Relaxed structures from a DFT study of these cases:
- (cyclopentadienyl)tris(dimethylamido)hafnium adsorbed on dried amorphous SiO2, with strained, exposed Si and 1.4 free OH per nm²
- the reaction HfCp(NMe2)3 → Hf(C5H5)(NMe2)2* + NMe2* (opening one of the surface's Si-O bonds; HfCp(NMe2)3 = (cyclopentadienyl)tris(dimethylamido)hafnium) on dried amorphous SiO2, with strained, exposed Si and 1.4 free OH per nm²

They can include metastable forms and reference structures, such as a clean host or a free molecule. Learned potentials proposed many of the starting structures, and made any amorphous part.

A slab (H8O58Si29), relaxed in r2SCAN+rVV10 with the first 34 atoms held:
95
Lattice="12.0481 0 0 -0.1842 12.0409 0 0 0 32.5" pbc="T T F"
H 6.495 8.504 6
H 1.397 2.37 6.221
H 5.891 4.253 6.189
H 11.44 11.547 6.236
O 0.269 11.591 6.618
O 0.771 2.226 6.933
O 8.161 3.645 7.092
H 10.633 4.226 7.212
Si 6.606 3.958 7.436
Si 6.571 8.685 7.449
Si 0.771 0.764 7.654
O 7.192 10.182 7.744
H 2.94 4.14 7.884
Si 9.444 3.98 8.027
O 5.941 2.668 8.148
O 7.549 7.546 8.092
O 5.076 8.57 8.086
O 2.237 0.405 8.21
O 6.488 5.182 8.481
O 9.145 0.083 8.704
O 11.695 0.874 8.784
O 9.067 5.368 8.81
O 3.884 10.753 8.875
O 9.703 2.679 8.951
Si 7.654 6.183 8.968
Si 7.948 10.878 9.001
Si 3.326 0.06 9.347
Si 10.2 1.178 9.301
Si 4.285 9.267 9.312
O 8.806 9.659 9.647
O 2.968 8.441 9.835
O 6.863 11.426 10.101
O 5.329 9.28 10.562
O 2.308 11.819 10.685
Si 2.983 4.294 9.356
O 3.071 5.887 9.523
Si 5.342 2.503 9.634
O 4.483 1.142 9.651
O 4.34 3.699 10.006
O 1.752 3.638 10.206
O 6.599 2.63 10.642
O 7.389 6.404 10.551
Si 2.863 7.041 10.606
O 10.458 1.072 10.87
O 1.408 6.794 11.279
Si 9.113 9.525 11.275
O 9.171 3.24 11.546
O 4.099 7.122 11.665
O 10.53 10.162 11.721
Si 7.069 11.62 11.683
Si 7.734 2.516 11.761
Si 1.374 3.321 11.764
O 9.015 7.995 11.783
O 8.115 0.935 11.881
Si 10.461 2.294 11.922
O 11.813 3.156 11.872
Si 7.738 7.008 12.01
Si 5.05 8.42 11.955
O 7.958 10.337 12.084
Si 2.029 0.292 12.162
O 2.094 1.931 12.23
O 6.457 7.874 12.526
O 0.312 11.911 12.495
O 5.789 11.917 12.643
O 1.784 4.625 12.678
Si 1.207 6.164 12.766
O 4.313 9.386 13.013
Si 11.336 10.757 13.006
O 8.068 5.895 13.14
O 7.207 2.985 13.187
O 10.227 1.592 13.338
O 11.741 6.109 13.35
O 2.823 11.634 13.255
O 0.221 9.555 13.562
O 1.941 7.306 13.687
Si 3.606 10.432 14.025
O 10.246 11.323 14.131
Si 9.323 0.519 14.215
Si 6.256 0.075 14.278
O 7.688 11.705 14.323
Si 1.197 8.575 14.42
Si 7.524 2.651 14.747
Si 8.249 5.689 14.76
Si 11.401 6.347 14.948
O 2.467 9.557 14.869
O 4.852 11.166 14.865
O 6.249 1.574 14.978
O 9.791 6.141 15.103
O 8.81 1.747 15.227
O 7.841 4.17 15.277
H 7.233 7.57 15.426
O 0.083 7.78 15.364
O 7.223 6.625 15.587
O 0.1 5.252 15.882
H 11.721 4.402 16.002

A slab (C11H31HfN3O58Si29), relaxed in r2SCAN+rVV10 with the first 34 atoms held:
133
Lattice="12.0481 0 0 -0.1842 12.0409 0 0 0 32.5" pbc="T T F"
H 6.495 8.504 6
H 1.397 2.37 6.221
H 5.891 4.253 6.189
H 11.44 11.547 6.236
O 0.269 11.59 6.618
O 0.771 2.226 6.933
O 8.161 3.645 7.092
H 10.634 4.226 7.212
Si 6.606 3.958 7.436
Si 6.571 8.685 7.449
Si 0.771 0.764 7.654
O 7.192 10.182 7.744
H 2.94 4.14 7.884
Si 9.444 3.98 8.027
O 5.941 2.668 8.148
O 7.549 7.546 8.092
O 5.076 8.57 8.086
O 2.237 0.405 8.21
O 6.488 5.182 8.481
O 9.145 0.083 8.704
O 11.695 0.874 8.784
O 9.067 5.368 8.81
O 3.884 10.753 8.875
O 9.703 2.679 8.951
Si 7.654 6.183 8.968
Si 7.948 10.878 9
Si 3.326 0.06 9.346
Si 10.2 1.178 9.301
Si 4.285 9.267 9.312
O 8.806 9.659 9.647
O 2.968 8.441 9.835
O 6.863 11.426 10.101
O 5.329 9.28 10.562
O 2.308 11.819 10.685
Si 2.912 4.255 9.368
O 2.971 5.854 9.519
Si 5.337 2.521 9.644
O 4.49 1.141 9.657
O 4.283 3.682 10.003
O 1.678 3.587 10.233
O 7.368 6.475 10.524
Si 2.879 7.027 10.595
O 6.58 2.714 10.663
O 10.311 1.032 10.9
Si 9.267 9.551 11.205
O 1.455 6.822 11.345
O 10.78 10.032 11.465
O 4.176 7.056 11.587
O 9.075 8.045 11.738
Si 7.141 11.584 11.674
Si 1.293 3.234 11.793
O 9.091 3.166 11.827
Si 7.563 2.59 11.939
Si 7.787 7.092 11.948
Si 5.062 8.391 11.925
O 11.75 2.963 11.989
O 8.256 10.49 12.043
O 7.867 1.001 12.067
Si 10.348 2.136 12.095
Si 2.081 0.261 12.181
O 2.115 1.9 12.268
O 6.498 7.933 12.527
O 0.376 11.855 12.498
O 1.7 4.56 12.691
O 5.871 11.444 12.656
Si 1.224 6.124 12.787
Si 11.457 10.595 12.836
O 8.187 5.965 13.009
O 4.203 9.241 12.986
O 6.872 3.16 13.266
O 0.402 9.403 13.347
O 2.892 11.596 13.267
O 11.753 6.163 13.359
O 10.176 1.366 13.508
O 2.018 7.16 13.794
O 10.291 10.995 13.883
Si 3.631 10.345 14.016
Si 6.151 11.843 14.235
Si 1.282 8.519 14.377
Si 9.459 0.202 14.471
O 7.758 11.474 14.521
Si 8.351 5.771 14.616
O 6.185 1.321 14.678
Si 7.251 2.78 14.847
H 6.775 7.327 14.788
Si 11.403 6.446 14.94
O 2.489 9.515 14.901
O 4.904 10.936 14.894
O 8.184 4.238 15.026
O 9.806 6.38 15.096
O 8.548 1.782 15.269
O 7.219 6.693 15.358
O 0.133 7.856 15.372
H 0.045 0.271 15.819
H 11.219 1.802 15.945
O -0.05 5.27 15.905
H 10.925 10.286 16.016
H 4.719 1.893 16.067
H 0.874 5.359 16.146
N 10.018 0.06 16.213
H 4.522 3.636 16.272
C 11.299 0.8 16.359
N 6.509 2.959 16.525
H 10.017 3.354 16.519
H 9.235 10.076 16.47
C 5.046 2.748 16.643
C 10.115 10.702 16.614
H 6.18 5.021 16.941
H 6.829 10.361 16.863
Hf 8.184 1.235 17.2
H 5.231 0.249 17.286
C 6.764 4.182 17.325
H 7.807 4.461 17.308
H 11.575 0.864 17.414
C 10.087 3.48 17.597
H 4.773 2.623 17.694
H 10.416 10.684 17.662
C 6.863 11.086 17.663
H 9.832 4.526 17.808
C 6.105 0.068 17.889
H 11.129 3.335 17.903
N 9.19 2.574 18.326
H 6.464 3.989 18.36
C 7.851 11.177 18.672
H 8.693 10.519 18.797
C 6.516 0.799 19.037
C 7.693 0.197 19.529
H 6.007 1.651 19.463
C 9.16 3 19.713
H 8.962 4.079 19.768
H 10.126 2.826 20.207
H 8.384 2.496 20.28
H 8.258 0.496 20.396

A slab (C11H31HfN3O58Si29), relaxed in r2SCAN+rVV10 with the first 34 atoms held:
133
Lattice="12.0481 0 0 -0.1842 12.0409 0 0 0 32.5" pbc="T T F"
H 6.495 8.504 6
H 1.397 2.37 6.221
H 5.891 4.253 6.189
H 11.44 11.547 6.236
O 0.269 11.59 6.618
O 0.771 2.226 6.933
O 8.161 3.645 7.092
H 10.634 4.226 7.212
Si 6.606 3.958 7.436
Si 6.571 8.685 7.449
Si 0.771 0.764 7.654
O 7.192 10.182 7.744
H 2.94 4.14 7.884
Si 9.444 3.98 8.027
O 5.941 2.668 8.148
O 7.549 7.546 8.092
O 5.076 8.57 8.086
O 2.237 0.405 8.21
O 6.488 5.182 8.481
O 9.145 0.083 8.704
O 11.695 0.874 8.784
O 9.067 5.368 8.81
O 3.884 10.753 8.875
O 9.703 2.679 8.951
Si 7.654 6.183 8.968
Si 7.948 10.878 9
Si 3.326 0.06 9.346
Si 10.2 1.178 9.301
Si 4.285 9.267 9.312
O 8.806 9.659 9.647
O 2.968 8.441 9.835
O 6.863 11.426 10.101
O 5.329 9.28 10.562
O 2.308 11.819 10.685
Si 3.045 4.302 9.379
O 4.466 1.147 9.641
Si 5.366 2.467 9.627
O 3.045 5.889 9.613
O 4.431 3.715 10.019
O 1.836 3.617 10.221
O 6.698 2.353 10.546
O 7.359 6.399 10.545
Si 2.814 7.07 10.67
O 10.389 1.059 10.874
Si 9.121 9.473 11.262
O 1.372 6.889 11.392
O 9.128 3.208 11.587
O 10.56 10.084 11.64
O 11.796 3.217 11.68
O 4.054 7.151 11.727
Si 7.058 11.556 11.7
Si 7.71 2.469 11.769
Si 1.364 3.373 11.765
O 8.989 7.948 11.781
Si 10.49 2.322 11.882
Si 7.695 6.985 12.017
Si 5.037 8.433 11.954
Si 2.001 0.316 12.149
O 7.969 10.298 12.078
O 8.166 0.869 12.166
O 2.018 1.956 12.254
O 6.432 7.874 12.53
O 0.304 11.863 12.456
O 5.758 11.877 12.602
O 1.753 4.687 12.683
Si 1.054 6.208 12.852
O 6.924 3.045 13.014
O 4.316 9.449 12.954
Si 11.281 10.74 12.955
O 7.937 5.834 13.126
O 2.851 11.726 13.225
O 10.363 1.635 13.315
O 11.586 5.868 13.316
O 0.102 9.563 13.642
Si 9.143 0.576 13.908
O 1.573 7.353 13.897
O 10.057 11.353 13.885
Si 3.618 10.499 13.958
Si 6.199 0.032 14.259
H 10.987 2.815 14.318
O 7.596 11.678 14.388
Si 7.204 2.681 14.582
O 11.608 3.5 14.619
Si 1.166 8.779 14.625
Si 11.251 5.066 14.734
H 3.519 5.463 14.704
Si 8.113 5.511 14.729
H 4.216 7.08 14.702
O 8.601 1.894 14.821
O 2.538 9.656 14.807
O 6.031 1.559 14.857
O 4.833 11.14 14.868
O 9.67 5.284 15.03
H 2.106 2.924 15.185
O 7.273 4.165 15.224
C 4.03 6.197 15.334
H 10.69 7.973 15.269
H 5.004 5.757 15.611
O 7.629 6.769 15.619
H 6.716 7.059 15.556
O 0.15 5.623 15.898
N 0.429 8.685 16.14
C 2.198 3.079 16.25
C 11.04 8.457 16.182
H 10.488 9.401 16.287
H 4.326 3.67 16.512
N 3.25 6.546 16.5
H 4.164 8.438 16.706
C 3.358 3.474 16.947
H 0.132 2.661 16.963
H 10.774 7.805 17.016
Hf 1.682 5.385 17.139
C 1.148 2.935 17.197
H 1.976 9.621 17.205
C 3.954 7.531 17.294
C 0.924 9.369 17.321
H 0.368 10.3 17.501
H 4.924 7.149 17.66
H 3.363 7.836 18.159
H 0.822 8.727 18.203
C 3.03 3.592 18.318
H 11.037 6.087 18.346
C 1.667 3.241 18.474
N 1.022 6.23 18.863
H 3.705 3.891 19.107
C 11.665 6.282 19.217
H 1.115 3.24 19.402
H 11.387 7.267 19.621
H 2.919 6.254 19.776
H 11.418 5.534 19.987
C 1.862 6.367 20.032
H 1.744 7.358 20.494
H 1.621 5.615 20.801

A slab (C11H31HfN3O58Si29), relaxed in r2SCAN+rVV10 with the first 34 atoms held:
133
Lattice="12.0481 0 0 -0.1842 12.0409 0 0 0 32.5" pbc="T T F"
H 6.495 8.504 6
H 1.397 2.37 6.221
H 5.891 4.253 6.189
H 11.44 11.547 6.236
O 0.269 11.59 6.618
O 0.771 2.226 6.933
O 8.161 3.645 7.092
H 10.634 4.226 7.212
Si 6.606 3.958 7.436
Si 6.571 8.685 7.449
Si 0.771 0.764 7.654
O 7.192 10.182 7.744
H 2.94 4.14 7.884
Si 9.444 3.98 8.027
O 5.941 2.668 8.148
O 7.549 7.546 8.092
O 5.076 8.57 8.086
O 2.237 0.405 8.21
O 6.488 5.182 8.481
O 9.145 0.083 8.704
O 11.695 0.874 8.784
O 9.067 5.368 8.81
O 3.884 10.753 8.875
O 9.703 2.679 8.951
Si 7.654 6.183 8.968
Si 7.948 10.878 9
Si 3.326 0.06 9.346
Si 10.2 1.178 9.301
Si 4.285 9.267 9.312
O 8.806 9.659 9.647
O 2.968 8.441 9.835
O 6.863 11.426 10.101
O 5.329 9.28 10.562
O 2.308 11.819 10.685
Si 2.913 4.257 9.367
O 2.982 5.855 9.514
Si 5.337 2.52 9.644
O 4.492 1.14 9.657
O 4.283 3.68 10.004
O 1.678 3.591 10.233
O 7.365 6.477 10.523
Si 2.88 7.026 10.593
O 6.58 2.713 10.665
O 10.313 1.031 10.901
Si 9.265 9.551 11.206
O 1.456 6.809 11.335
O 10.778 10.032 11.466
O 4.175 7.057 11.587
O 9.071 8.045 11.739
Si 7.141 11.586 11.674
Si 1.295 3.237 11.793
O 9.094 3.166 11.828
Si 7.566 2.59 11.939
Si 7.783 7.094 11.946
Si 5.059 8.393 11.926
O 11.751 2.963 11.997
O 8.253 10.49 12.043
O 7.871 1.002 12.067
Si 10.349 2.134 12.096
Si 2.079 0.263 12.18
O 2.115 1.901 12.265
O 6.496 7.934 12.527
O 0.372 11.859 12.495
O 1.698 4.559 12.694
O 5.867 11.454 12.653
Si 1.227 6.126 12.787
Si 11.458 10.596 12.835
O 8.178 5.962 13.003
O 4.203 9.246 12.985
O 6.879 3.162 13.269
O 11.749 6.166 13.344
O 2.888 11.598 13.267
O 0.402 9.412 13.355
O 10.177 1.371 13.515
O 2.016 7.177 13.776
O 10.289 11 13.879
Si 3.626 10.347 14.016
Si 6.145 11.848 14.233
Si 1.281 8.519 14.381
Si 9.455 0.197 14.469
O 7.753 11.476 14.517
Si 8.353 5.778 14.61
O 6.191 1.324 14.686
Si 7.259 2.787 14.849
H 6.746 7.302 14.784
Si 11.409 6.456 14.926
O 2.487 9.519 14.904
O 4.901 10.942 14.891
O 8.208 4.24 15.022
O 9.805 6.397 15.08
O 8.553 1.785 15.276
O 7.216 6.688 15.356
O 0.125 7.858 15.367
H 11.791 4.429 15.748
H 0.026 0.2 15.866
O 0.057 5.326 15.877
H 11.222 1.743 15.98
H 4.709 1.93 16.048
H 10.859 10.233 16.006
N 9.989 0.029 16.219
H 4.533 3.675 16.261
C 11.28 0.74 16.394
H 9.161 10.055 16.444
N 6.511 2.97 16.521
H 9.977 3.332 16.516
C 5.043 2.779 16.629
C 10.053 10.659 16.603
H 6.748 10.364 16.849
H 6.199 5.032 16.948
Hf 8.15 1.215 17.192
H 5.184 0.28 17.281
C 6.777 4.187 17.327
H 7.822 4.459 17.309
H 11.536 0.798 17.454
C 10.078 3.451 17.594
H 4.765 2.653 17.679
H 10.345 10.621 17.653
C 6.797 11.086 17.65
H 9.835 4.497 17.822
C 6.055 0.082 17.882
H 11.123 3.294 17.89
N 9.184 2.542 18.319
H 6.476 3.992 18.361
C 7.788 11.158 18.659
H 8.619 10.484 18.78
C 6.479 0.802 19.032
C 7.648 0.18 19.52
H 5.984 1.66 19.462
C 9.172 2.956 19.71
H 8.971 4.033 19.779
H 10.145 2.78 20.189
H 8.406 2.443 20.283
H 8.217 0.463 20.389

A slab (C11H31HfN3O58Si29), relaxed in r2SCAN+rVV10 with the first 34 atoms held:
133
Lattice="12.0481 0 0 -0.1842 12.0409 0 0 0 32.5" pbc="T T F"
H 6.495 8.504 6
H 1.397 2.37 6.221
H 5.891 4.253 6.189
H 11.44 11.547 6.236
O 0.269 11.59 6.618
O 0.771 2.226 6.933
O 8.161 3.645 7.092
H 10.634 4.226 7.212
Si 6.606 3.958 7.436
Si 6.571 8.685 7.449
Si 0.771 0.764 7.654
O 7.192 10.182 7.744
H 2.94 4.14 7.884
Si 9.444 3.98 8.027
O 5.941 2.668 8.148
O 7.549 7.546 8.092
O 5.076 8.57 8.086
O 2.237 0.405 8.21
O 6.488 5.182 8.481
O 9.145 0.083 8.704
O 11.695 0.874 8.784
O 9.067 5.368 8.81
O 3.884 10.753 8.875
O 9.703 2.679 8.951
Si 7.654 6.183 8.968
Si 7.948 10.878 9
Si 3.326 0.06 9.346
Si 10.2 1.178 9.301
Si 4.285 9.267 9.312
O 8.806 9.659 9.647
O 2.968 8.441 9.835
O 6.863 11.426 10.101
O 5.329 9.28 10.562
O 2.308 11.819 10.685
Si 2.98 4.277 9.368
O 3.053 5.872 9.546
Si 5.356 2.499 9.633
O 4.488 1.139 9.657
O 4.344 3.688 10.015
O 1.749 3.624 10.229
O 7.367 6.428 10.541
O 6.668 2.637 10.563
Si 2.865 7.042 10.612
O 10.41 1.045 10.886
Si 9.159 9.518 11.241
O 1.417 6.815 11.313
O 10.647 10.058 11.522
O 9.205 3.187 11.722
O 4.106 7.122 11.668
Si 7.113 11.616 11.69
Si 7.717 2.539 11.771
Si 1.358 3.284 11.782
O 9.024 7.996 11.772
O 8.066 0.968 11.947
O 11.816 3.061 11.919
Si 7.739 7.034 11.987
Si 5.048 8.428 11.953
Si 10.467 2.17 12.055
O 8.06 10.372 12.075
Si 2.043 0.286 12.156
O 2.126 1.921 12.252
O 0.324 11.886 12.415
O 6.458 7.891 12.541
O 1.742 4.607 12.699
O 5.826 11.801 12.668
Si 1.189 6.148 12.774
Si 11.352 10.689 12.843
O 4.295 9.359 13.029
O 6.999 3.117 13.075
O 8.066 5.91 13.099
O 11.712 6.128 13.347
O 2.825 11.624 13.257
O 0.311 9.516 13.391
O 10.385 1.45 13.481
O 1.935 7.237 13.761
O 10.207 11.146 13.885
Si 3.615 10.435 14.029
Si 6.29 0.042 14.289
Si 1.196 8.584 14.362
Si 9.435 0.433 14.5
O 7.698 11.681 14.458
H 0.457 0.491 14.572
Si 7.385 2.739 14.607
Si 8.199 5.741 14.716
O 6.176 1.589 14.879
Si 11.344 6.414 14.924
H 6.747 7.408 14.905
O 2.456 9.553 14.873
O 4.851 11.149 14.889
O 8.705 1.933 15.003
H 0.059 3.058 15.129
O 9.76 6.112 15.118
O 7.668 4.26 15.216
O 0.012 7.878 15.312
C 0.852 1 15.432
O 7.279 6.844 15.473
C 0.645 2.368 15.718
O 0.018 5.342 15.922
H 9.493 9.973 15.965
H 11.173 10.51 16.006
H 0.944 5.53 16.095
N 9.922 0.035 16.29
C 1.636 0.443 16.462
C 10.193 10.657 16.452
H 1.777 11.456 16.518
H 9.835 3.175 16.588
C 1.305 2.663 16.936
H 7.773 11.496 16.886
H 8.322 1.173 17.135
C 8.729 0.168 17.184
C 1.907 1.468 17.402
H 1.316 3.616 17.443
Hf 11.491 1.188 17.505
H 10.247 10.415 17.515
C 9.844 3.559 17.617
H 10.281 4.563 17.584
H 8.791 3.641 17.92
H 8.827 11.978 18.213
H 2.474 1.361 18.314
N 10.584 2.675 18.505
H 1.558 11.134 18.657
N 11.716 11.977 19.055
H 0.375 10.009 19.331
C 0.736 11.048 19.362
C 10.749 3.23 19.826
H 11.246 4.21 19.787
H 10.076 0.554 19.941
H 10.22 10.854 20.063
C 10.68 11.854 20.076
H 9.779 3.38 20.321
H 11.353 2.568 20.449
H 1.13 11.22 20.373
H 11.105 12.002 21.079

A slab (C11H31HfN3O58Si29), relaxed in r2SCAN+rVV10 with the first 34 atoms held:
133
Lattice="12.0481 0 0 -0.1842 12.0409 0 0 0 32.5" pbc="T T F"
H 6.495 8.504 6
H 1.397 2.37 6.221
H 5.891 4.253 6.189
H 11.44 11.547 6.236
O 0.269 11.59 6.618
O 0.771 2.226 6.933
O 8.161 3.645 7.092
H 10.634 4.226 7.212
Si 6.606 3.958 7.436
Si 6.571 8.685 7.449
Si 0.771 0.764 7.654
O 7.192 10.182 7.744
H 2.94 4.14 7.884
Si 9.444 3.98 8.027
O 5.941 2.668 8.148
O 7.549 7.546 8.092
O 5.076 8.57 8.086
O 2.237 0.405 8.21
O 6.488 5.182 8.481
O 9.145 0.083 8.704
O 11.695 0.874 8.784
O 9.067 5.368 8.81
O 3.884 10.753 8.875
O 9.703 2.679 8.951
Si 7.654 6.183 8.968
Si 7.948 10.878 9
Si 3.326 0.06 9.346
Si 10.2 1.178 9.301
Si 4.285 9.267 9.312
O 8.806 9.659 9.647
O 2.968 8.441 9.835
O 6.863 11.426 10.101
O 5.329 9.28 10.562
O 2.308 11.819 10.685
Si 2.971 4.276 9.367
O 3.054 5.871 9.54
Si 5.353 2.502 9.635
O 4.489 1.139 9.657
O 4.332 3.684 10.014
O 1.735 3.632 10.231
O 7.383 6.42 10.548
O 6.651 2.659 10.581
Si 2.868 7.041 10.606
O 10.42 1.042 10.884
Si 9.156 9.517 11.242
O 1.416 6.821 11.3
O 10.646 10.063 11.517
O 9.209 3.19 11.701
O 4.103 7.12 11.668
Si 7.11 11.617 11.687
Si 7.723 2.538 11.768
Si 1.352 3.288 11.786
O 9.025 7.997 11.781
O 8.07 0.966 11.917
O 11.814 3.05 11.943
Si 7.741 7.032 12
Si 5.049 8.426 11.951
Si 10.458 2.165 12.056
O 8.054 10.37 12.074
Si 2.043 0.295 12.154
O 2.133 1.93 12.249
O 0.323 11.905 12.422
O 6.453 7.884 12.531
O 1.735 4.615 12.698
O 5.814 11.821 12.652
Si 1.188 6.159 12.759
Si 11.358 10.695 12.831
O 4.29 9.363 13.021
O 7.05 3.088 13.106
O 8.067 5.913 13.124
O 11.708 6.161 13.32
O 2.821 11.634 13.261
O 0.326 9.525 13.37
O 10.33 1.449 13.48
O 1.939 7.241 13.753
O 10.217 11.145 13.879
Si 3.615 10.441 14.021
Si 6.28 0.051 14.274
Si 1.205 8.595 14.348
O 7.686 11.684 14.409
Si 9.418 0.407 14.509
Si 7.426 2.715 14.642
H 0.403 0.47 14.677
Si 8.238 5.732 14.737
O 6.189 1.586 14.897
Si 11.37 6.43 14.905
O 2.459 9.56 14.871
O 4.849 11.156 14.88
O 8.723 1.898 15.101
O 9.795 6.112 15.129
H 11.803 2.984 15.239
O 7.687 4.252 15.225
H 6.483 6.987 15.292
O 0.02 7.899 15.302
O 7.4 6.865 15.546
C 0.704 1.002 15.563
H 9.494 9.822 15.831
C 0.371 2.345 15.85
O 0.078 5.351 15.866
H 1.024 5.48 15.97
H 11.147 10.407 15.985
N 9.648 11.908 16.284
C 10.14 10.503 16.387
C 1.511 0.507 16.614
H 1.739 11.551 16.682
H 7.724 11.167 16.815
H 10.613 4.081 17.019
H 8.124 0.877 17.059
C 0.953 2.674 17.098
C 8.418 11.948 17.133
H 10.133 10.202 17.438
Hf 11.287 0.977 17.596
C 1.659 1.536 17.57
H 0.858 3.618 17.611
H 8.946 4.048 17.59
C 9.987 3.858 17.877
H 0.164 10.171 18.157
H 8.684 11.744 18.176
N 10.15 2.482 18.308
H 2.205 1.465 18.499
H 10.244 4.559 18.685
H 8.19 2.356 19.084
C 0.163 10.59 19.164
N 11.489 11.849 19.228
C 9.23 2.199 19.4
H 1.211 10.713 19.476
H 9.317 1.171 19.756
H 11.757 9.841 19.828
H 9.418 2.864 20.255
C 11.774 0.358 20.57
H 11.364 1.366 20.622
H 0.776 0.41 20.896
H 11.055 11.775 21.301

A slab (C11H31HfN3O58Si29), relaxed in r2SCAN+rVV10 with the first 34 atoms held:
133
Lattice="12.0481 0 0 -0.1842 12.0409 0 0 0 32.5" pbc="T T F"
H 6.495 8.504 6
H 1.397 2.37 6.221
H 5.891 4.253 6.189
H 11.44 11.547 6.236
O 0.269 11.59 6.618
O 0.771 2.226 6.933
O 8.161 3.645 7.092
H 10.634 4.226 7.212
Si 6.606 3.958 7.436
Si 6.571 8.685 7.449
Si 0.771 0.764 7.654
O 7.192 10.182 7.744
H 2.94 4.14 7.884
Si 9.444 3.98 8.027
O 5.941 2.668 8.148
O 7.549 7.546 8.092
O 5.076 8.57 8.086
O 2.237 0.405 8.21
O 6.488 5.182 8.481
O 9.145 0.083 8.704
O 11.695 0.874 8.784
O 9.067 5.368 8.81
O 3.884 10.753 8.875
O 9.703 2.679 8.951
Si 7.654 6.183 8.968
Si 7.948 10.878 9
Si 3.326 0.06 9.346
Si 10.2 1.178 9.301
Si 4.285 9.267 9.312
O 8.806 9.659 9.647
O 2.968 8.441 9.835
O 6.863 11.426 10.101
O 5.329 9.28 10.562
O 2.308 11.819 10.685
Si 3.046 4.291 9.357
O 3.13 5.884 9.522
O 4.479 1.136 9.642
Si 5.368 2.468 9.633
O 4.407 3.694 10.025
O 1.812 3.633 10.193
O 7.375 6.404 10.548
O 6.671 2.427 10.594
Si 2.864 7.034 10.599
O 10.397 1.06 10.875
O 1.398 6.761 11.239
Si 9.118 9.501 11.259
O 9.153 3.208 11.577
O 10.554 10.127 11.626
Si 1.386 3.324 11.737
O 4.086 7.12 11.674
Si 7.05 11.579 11.701
Si 7.725 2.49 11.79
O 11.82 3.168 11.764
O 9.007 7.978 11.777
Si 10.485 2.296 11.922
Si 7.718 7.008 12.01
Si 5.031 8.423 11.959
Si 2 0.293 12.149
O 8.133 0.89 12.133
O 7.97 10.319 12.078
O 2.088 1.931 12.215
O 0.273 11.929 12.436
O 6.443 7.886 12.522
O 5.739 11.869 12.608
O 1.776 4.624 12.664
Si 1.17 6.157 12.739
Si 11.287 10.774 12.931
O 4.266 9.379 13.006
O 7.043 3.078 13.095
O 8.037 5.894 13.135
O 10.323 1.616 13.346
O 11.714 6.063 13.335
O 2.767 11.624 13.254
O 0.173 9.604 13.546
O 1.873 7.336 13.636
O 10.095 11.316 13.94
Si 9.185 0.539 13.996
Si 3.542 10.415 14.019
Si 6.186 0.043 14.26
H 3.875 4.728 14.413
Si 1.119 8.588 14.392
O 7.589 11.649 14.367
H 0.409 2.382 14.472
Si 7.37 2.694 14.648
H 2.08 2.85 14.827
Si 8.228 5.687 14.753
O 6.124 1.585 14.868
Si 11.392 6.302 14.946
O 2.404 9.547 14.863
O 4.779 11.153 14.859
O 8.671 1.787 14.986
O 9.774 6.096 15.091
C 1.218 2.301 15.211
O 7.729 4.182 15.238
H 1.497 1.237 15.273
O -0.003 7.801 15.313
H 4.176 3.289 15.41
C 4.228 4.38 15.395
H 5.283 4.674 15.482
H 3.465 6.844 15.526
H 7.39 7.602 15.548
O 7.237 6.656 15.593
O 0.126 5.32 15.915
H 0.249 4.32 16.058
H 10.803 2.311 16.244
N 0.794 2.825 16.505
N 3.454 4.966 16.483
C 3.68 6.399 16.506
H 4.73 6.629 16.737
C 11.635 2.135 16.939
H 11.793 1.046 16.985
H 3.047 6.891 17.243
H 3.714 0.07 17.295
H 5.632 1.593 17.464
Hf 2.34 3.709 17.635
H 2.1 0.67 17.71
N 3.614 2.127 17.759
C 3.164 0.764 17.948
H 11.325 2.468 17.929
H 5.355 3.293 17.886
C 5.019 2.27 18.076
H 1.195 6.591 18.419
H 11.52 4.601 18.755
H 3.309 0.418 18.984
C 1.4 5.675 18.951
H 5.231 2.034 19.131
C 0.486 4.616 19.125
C 2.627 5.298 19.547
H 3.533 5.885 19.565
C 1.142 3.58 19.831
H 0.717 2.624 20.105
C 2.467 4.002 20.096
H 3.224 3.431 20.613
